Relaxed surfaces of Au3Cu5Te (P4/nmm)

Miller indices refer to the conventional cell with roughly a = 4.1 Å, c = 16.5 Å. A slab's termination, or an adsorbate's site, needn't be the most stable one. Unless it was free, the lattice is the bulk crystal's, which may come from another functional.

A (001) slab (6 Au, 10 Cu and 2 Te atoms), relaxed in r2SCAN:
18
Lattice="4.1476 0 0 0 4.1476 0 0 0 27.8893" pbc="T T F"
Te 0 2.074 7.039
Cu 2.074 0 7.526
Cu 0 0 8.826
Cu 2.074 2.074 8.826
Au 2.074 0 10.527
Au 0 2.074 10.6
Cu 0 0 12.249
Cu 2.074 2.074 12.249
Au 0 2.074 13.938
Au 2.074 0 13.951
Cu 0 0 15.64
Cu 2.074 2.074 15.64
Au 2.074 0 17.289
Au 0 2.074 17.362
Cu 0 0 19.063
Cu 2.074 2.074 19.063
Cu 0 2.074 20.364
Te 2.074 0 20.85

A (001) slab with H added as an adsorbate (12 Au, 20 Cu, 1 H and 4 Te atoms), relaxed in r2SCAN with the first 26 atoms held:
37
Lattice="4.1476 4.1476 0 -4.1476 4.1476 0 0 0 27.8893" pbc="T T F"
Te 0 2.074 5.789
Te 0 6.221 5.789
Cu -2.074 4.148 6.276
Cu 2.074 4.148 6.276
Cu 0 0 7.576
Cu -2.074 2.074 7.576
Cu 2.074 2.074 7.576
Cu 0 4.148 7.576
Au -2.074 4.148 9.277
Au 2.074 4.148 9.277
Au 0 2.074 9.35
Au 0 6.221 9.35
Cu 0 0 10.999
Cu -2.074 2.074 10.999
Cu 2.074 2.074 10.999
Cu 0 4.148 10.999
Au 0 2.074 12.688
Au -2.074 4.148 12.701
Au 2.074 4.148 12.701
Au 0 6.221 12.688
Cu 0 0 14.39
Cu -2.074 2.074 14.39
Cu 2.074 2.074 14.39
Cu 0 4.148 14.39
Au -2.074 4.148 16.039
Au 2.074 4.148 16.039
Au 0 2.076 16.027
Au 0 6.222 16.181
Cu 0 0.124 17.82
Cu -1.955 2.069 17.823
Cu 1.955 2.069 17.823
Cu 0 4.033 17.827
Cu 0 6.232 18.965
Cu 0 2.075 19.472
Te -2.077 4.139 19.559
Te 2.077 4.139 19.559
H 0 2.076 20.983

A (001) slab with H added as an adsorbate (12 Au, 20 Cu, 1 H and 4 Te atoms), relaxed in r2SCAN with the first 26 atoms held:
37
Lattice="4.1476 4.1476 0 -4.1476 4.1476 0 0 0 27.8893" pbc="T T F"
Te 0 2.074 5.789
Te 0 6.221 5.789
Cu -2.074 4.148 6.276
Cu 2.074 4.148 6.276
Cu 0 0 7.576
Cu -2.074 2.074 7.576
Cu 2.074 2.074 7.576
Cu 0 4.148 7.576
Au -2.074 4.148 9.277
Au 2.074 4.148 9.277
Au 0 2.074 9.35
Au 0 6.221 9.35
Cu 0 0 10.999
Cu -2.074 2.074 10.999
Cu 2.074 2.074 10.999
Cu 0 4.148 10.999
Au 0 2.074 12.688
Au -2.074 4.148 12.701
Au 2.074 4.148 12.701
Au 0 6.221 12.688
Cu 0 0 14.39
Cu -2.074 2.074 14.39
Cu 2.074 2.074 14.39
Cu 0 4.148 14.39
Au -2.074 4.148 16.039
Au 2.074 4.148 16.039
Au 0.033 2.062 16.1
Au 0.008 6.156 16.095
Cu 4.066 4.087 17.728
Cu -1.919 2.166 17.831
Cu 2.098 2.185 17.838
Cu -0.025 3.966 17.93
H -3.107 3.135 18.534
Cu 0.116 6.148 19.13
Cu 0.162 1.819 19.253
Te 2.176 4.432 19.658
Te -1.73 4.738 19.985

A (001) slab (12 Au, 20 Cu and 4 Te atoms), relaxed in r2SCAN with the first 26 atoms held:
36
Lattice="4.1476 4.1476 0 -4.1476 4.1476 0 0 0 27.8893" pbc="T T F"
Te 0 2.074 5.789
Te 0 6.221 5.789
Cu -2.074 4.148 6.276
Cu 2.074 4.148 6.276
Cu 0 0 7.576
Cu -2.074 2.074 7.576
Cu 2.074 2.074 7.576
Cu 0 4.148 7.576
Au -2.074 4.148 9.277
Au 2.074 4.148 9.277
Au 0 2.074 9.35
Au 0 6.221 9.35
Cu 0 0 10.999
Cu -2.074 2.074 10.999
Cu 2.074 2.074 10.999
Cu 0 4.148 10.999
Au 0 2.074 12.688
Au -2.074 4.148 12.701
Au 2.074 4.148 12.701
Au 0 6.221 12.688
Cu 0 0 14.39
Cu -2.074 2.074 14.39
Cu 2.074 2.074 14.39
Cu 0 4.148 14.39
Au -2.074 4.148 16.039
Au 2.074 4.148 16.039
Au -0.002 2.015 16.131
Au 0.002 6.162 16.131
Cu -0.001 3.995 17.822
Cu 0.001 8.144 17.822
Cu 2.074 2.247 17.859
Cu -2.074 2.256 17.869
Cu 0.002 1.88 19.104
Cu -0.002 6.027 19.104
Te -2.073 4.362 19.629
Te 2.074 4.36 19.621

A (001) slab with CO added as an adsorbate (12 Au, 1 C, 20 Cu, 1 O and 4 Te atoms), relaxed in r2SCAN with the first 26 atoms held:
38
Lattice="4.1476 4.1476 0 -4.1476 4.1476 0 0 0 27.8893" pbc="T T F"
Te 0 2.074 5.789
Te 0 6.221 5.789
Cu -2.074 4.148 6.276
Cu 2.074 4.148 6.276
Cu 0 0 7.576
Cu -2.074 2.074 7.576
Cu 2.074 2.074 7.576
Cu 0 4.148 7.576
Au -2.074 4.148 9.277
Au 2.074 4.148 9.277
Au 0 2.074 9.35
Au 0 6.221 9.35
Cu 0 0 10.999
Cu -2.074 2.074 10.999
Cu 2.074 2.074 10.999
Cu 0 4.148 10.999
Au 0 2.074 12.688
Au -2.074 4.148 12.701
Au 2.074 4.148 12.701
Au 0 6.221 12.688
Cu 0 0 14.39
Cu -2.074 2.074 14.39
Cu 2.074 2.074 14.39
Cu 0 4.148 14.39
Au -2.074 4.148 16.039
Au 2.074 4.148 16.039
Au 0.003 2.074 16.001
Au 0.001 6.221 16.223
Cu -0.009 0.165 17.855
Cu -1.901 2.074 17.853
Cu 1.916 2.074 17.858
Cu -0.009 3.982 17.855
Cu 0.014 6.221 18.937
Cu 0.01 2.074 19.568
Te -2.088 4.144 19.564
Te 2.06 4.151 19.564
C -0.017 2.074 21.423
O -0.031 2.074 22.557

A (001) slab with H added as an adsorbate (12 Au, 20 Cu, 1 H and 4 Te atoms), relaxed in HSE06+D4 with the first 26 atoms held:
37
Lattice="4.1476 4.1476 0 -4.1476 4.1476 0 0 0 27.8893" pbc="T T F"
Te 0 2.074 5.789
Te 0 6.221 5.789
Cu -2.074 4.148 6.276
Cu 2.074 4.148 6.276
Cu 0 0 7.576
Cu -2.074 2.074 7.576
Cu 2.074 2.074 7.576
Cu 0 4.148 7.576
Au -2.074 4.148 9.277
Au 2.074 4.148 9.277
Au 0 2.074 9.35
Au 0 6.221 9.35
Cu 0 0 10.999
Cu -2.074 2.074 10.999
Cu 2.074 2.074 10.999
Cu 0 4.148 10.999
Au 0 2.074 12.688
Au -2.074 4.148 12.701
Au 2.074 4.148 12.701
Au 0 6.221 12.688
Cu 0 0 14.39
Cu -2.074 2.074 14.39
Cu 2.074 2.074 14.39
Cu 0 4.148 14.39
Au -2.074 4.148 16.039
Au 2.074 4.148 16.039
Au 0.01 2.064 16.04
Au 0.006 6.183 16.064
Cu 4.112 4.144 17.716
Cu -1.952 2.123 17.795
Cu 2.041 2.117 17.778
Cu -0.011 3.997 17.829
H 0.995 7.22 18.474
Cu 0.044 6.154 19.14
Cu 0.107 1.898 19.31
Te 2.165 4.297 19.539
Te -1.744 4.581 19.825

A (001) slab (12 Au, 20 Cu and 4 Te atoms), relaxed in HSE06+D4 with the first 26 atoms held:
36
Lattice="4.1476 4.1476 0 -4.1476 4.1476 0 0 0 27.8893" pbc="T T F"
Te 0 2.074 5.789
Te 0 6.221 5.789
Cu -2.074 4.148 6.276
Cu 2.074 4.148 6.276
Cu 0 0 7.576
Cu -2.074 2.074 7.576
Cu 2.074 2.074 7.576
Cu 0 4.148 7.576
Au -2.074 4.148 9.277
Au 2.074 4.148 9.277
Au 0 2.074 9.35
Au 0 6.221 9.35
Cu 0 0 10.999
Cu -2.074 2.074 10.999
Cu 2.074 2.074 10.999
Cu 0 4.148 10.999
Au 0 2.074 12.688
Au -2.074 4.148 12.701
Au 2.074 4.148 12.701
Au 0 6.221 12.688
Cu 0 0 14.39
Cu -2.074 2.074 14.39
Cu 2.074 2.074 14.39
Cu 0 4.148 14.39
Au -2.074 4.148 16.039
Au 2.074 4.148 16.039
Au -0.003 2.074 16.067
Au -0.004 6.221 16.063
Cu 2.067 2.074 17.775
Cu -4.141 4.144 17.773
Cu 0.006 4.151 17.773
Cu 2.06 6.221 17.771
Cu -0.019 2.074 19.139
Cu -0.014 6.221 19.151
Te -2.062 4.145 19.52
Te 2.086 4.151 19.52

A (001) slab with CO added as an adsorbate (12 Au, 1 C, 20 Cu, 1 O and 4 Te atoms), relaxed in HSE06+D4 with the first 26 atoms held:
38
Lattice="4.1476 4.1476 0 -4.1476 4.1476 0 0 0 27.8893" pbc="T T F"
Te 0 2.074 5.789
Te 0 6.221 5.789
Cu -2.074 4.148 6.276
Cu 2.074 4.148 6.276
Cu 0 0 7.576
Cu -2.074 2.074 7.576
Cu 2.074 2.074 7.576
Cu 0 4.148 7.576
Au -2.074 4.148 9.277
Au 2.074 4.148 9.277
Au 0 2.074 9.35
Au 0 6.221 9.35
Cu 0 0 10.999
Cu -2.074 2.074 10.999
Cu 2.074 2.074 10.999
Cu 0 4.148 10.999
Au 0 2.074 12.688
Au -2.074 4.148 12.701
Au 2.074 4.148 12.701
Au 0 6.221 12.688
Cu 0 0 14.39
Cu -2.074 2.074 14.39
Cu 2.074 2.074 14.39
Cu 0 4.148 14.39
Au -2.074 4.148 16.039
Au 2.074 4.148 16.039
Au 0.001 2.074 15.971
Au 0.001 6.221 16.16
Cu -0.004 0.138 17.795
Cu -1.93 2.074 17.795
Cu 1.94 2.074 17.795
Cu -0.004 4.009 17.795
Cu 0.008 6.221 18.968
Cu 0.013 2.074 19.514
Te -2.08 4.148 19.477
Te 2.068 4.147 19.477
C -0.014 2.074 21.399
O -0.028 2.074 22.524
